Relaxed point defects in BaCaFe2O5 (P4/mmm)

Each is one defect in a periodic cell, named by the atoms that it adds and removes. Nearby atoms may have rearranged, and its site needn't be the most stable one. Unless it was free, the lattice is the bulk crystal's, which may come from another functional.

One interstitial O atom (Ba2Ca2Fe4O11), relaxed in r2SCAN+U with the lattice free:
19
Lattice="3.8796 -3.9966 0 3.8796 3.9966 0 0 0 7.607" pbc="T T T"
O 1.938 -1.893 0.005
Ba 3.938 0.003 0.005
Ba 7.698 0.003 0.005
O 1.938 1.974 0.005
Fe 1.938 -1.942 1.913
Fe 1.938 1.846 2.005
O 3.774 -1.933 2.166
O 1.938 -0.076 2.243
O 5.818 0.265 2.154
O 3.982 2.064 2.166
O 5.818 -1.707 3.809
Ca 4.001 -0.081 3.809
Ca 7.635 -0.081 3.809
O 1.938 -0.076 5.374
O 3.774 -1.933 5.451
O 5.818 0.265 5.464
O 3.982 2.064 5.451
Fe 1.938 1.845 5.612
Fe 1.938 -1.942 5.705
